CaZrWO6 (P312)

This crystal was modelled from CaZrTeO6 (P312; itself a constructed crystal) by replacing Te by W.

Structure relaxed by r2SCAN in the program VASP. Relaxed separately: the hybrid HSE06 (VASP) and PBEsol (VASP).

Computing times, on virtual CPUs of a shared Intel Xeon server
Method | k-points | One run
r2SCAN (VASP) | 5×5×5 | not given
PBEsol (VASP) | 5×5×5 | not given
MS2 (GPAW) | 5×5×5 | 6.3 min on 2 CPUs
DD-r2SCANH (VASP) | 3×3×3 | not given
HSE06 (VASP) | 3×3×3 | not given
One run is the wall time to compute the 9-atom cell from scratch, at fixed geometry with those k-points, plus any analysis of its bands, orbitals and charges, which differs between methods. One run of DD-r2SCANH (VASP) leaves out the run for its permittivity. Semilocal runs correct the energies, forces and stresses of HSE06 (VASP) for a coarse k-mesh, and a single run's time leaves them out.

Spin-orbit coupling is left out of the properties listed below, though the crystal holds W. The HSE06 k-mesh is coarse, which can put its gap about 0.05 eV off.

data_CaZrWO6
_symmetry_space_group_name_H-M 'P312'
_symmetry_Int_Tables_number 149
_cell_length_a 5.348
_cell_length_b 5.348
_cell_length_c 4.922
_cell_angle_alpha 90
_cell_angle_beta 90
_cell_angle_gamma 120
loop_
_atom_site_label
_atom_site_fract_x
_atom_site_fract_y
_atom_site_fract_z
O1 0.6446 0.0227 0.2823
Ca1 0 0 0
Zr1 0.3333 0.6667 0.5
W1 0.6667 0.3333 0.5

Ca has 6 O at 2.41 Å; Zr has 6 O at 2.09 Å; W has 6 O at 1.93 Å.

Property | Method and value
Band gap (eV) | r2SCAN gives 3.86, HSE06 gives 5.01, PBEsol gives 3.47
Formation energy (eV/atom) | r2SCAN gives −3.083, HSE06 gives −2.915, PBEsol gives −2.910
Volume per atom (Å³) | r2SCAN gives 13.55, HSE06 gives 13.59, PBEsol gives 13.38
Mean static permittivity | PBEsol gives 20.8
Bulk modulus (GPa) | r2SCAN gives 110, PBEsol gives 107
Harmonic-mean electron mass (m_e) | r2SCAN gives 2.459, HSE06 gives 2.302, PBEsol gives 2.439

In r2SCAN the gap is indirect; the valence edge is mainly O p; the conduction edge is mainly W d.

At 0 K, PBEsol finds no imaginary vibration at the zone centre, though BEEF-vdW in the program VASP finds it unstable, with imaginary vibration at the zone centre (down to 34i cm⁻¹).